Relaxed crystal structures

InSCl (P21/c), relaxed in r2SCAN+rVV10:
{"group": "P2_1/c", "cell": {"a": 6.441, "b": 7.345, "c": 6.714, "beta": 112.4}, "sites": [["In", "4e", -0.0274, 0.1265, 0.2681], ["S", "4e", 0.2346, 0.622, 0.9741], ["Cl", "4e", 0.256, 0.1225, 0.0156]]}
